Relaxed surfaces of BSe3W (R-3m)

Miller indices refer to the conventional cell with roughly a = 3.3 Å, c = 60.6 Å. A slab's termination, or an adsorbate's site, needn't be the most stable one. Unless it was free, the lattice is the bulk crystal's, which may come from another functional.

A (0001) slab (2 B, 6 Se and 2 W atoms), relaxed in r2SCAN+rVV10:
10
Lattice="3.2832 0 0 -1.6416 2.8433 0 0 0 31.6923" pbc="T T F"
Se 0 0 7.372
W 1.642 0.948 9.042
Se 0 0 10.714
Se 1.642 0.948 14.096
B 0 0 15.006
B 0 0 16.686
Se 0 1.896 17.597
Se 0 0 20.978
W 0 1.896 22.65
Se 0 0 24.32
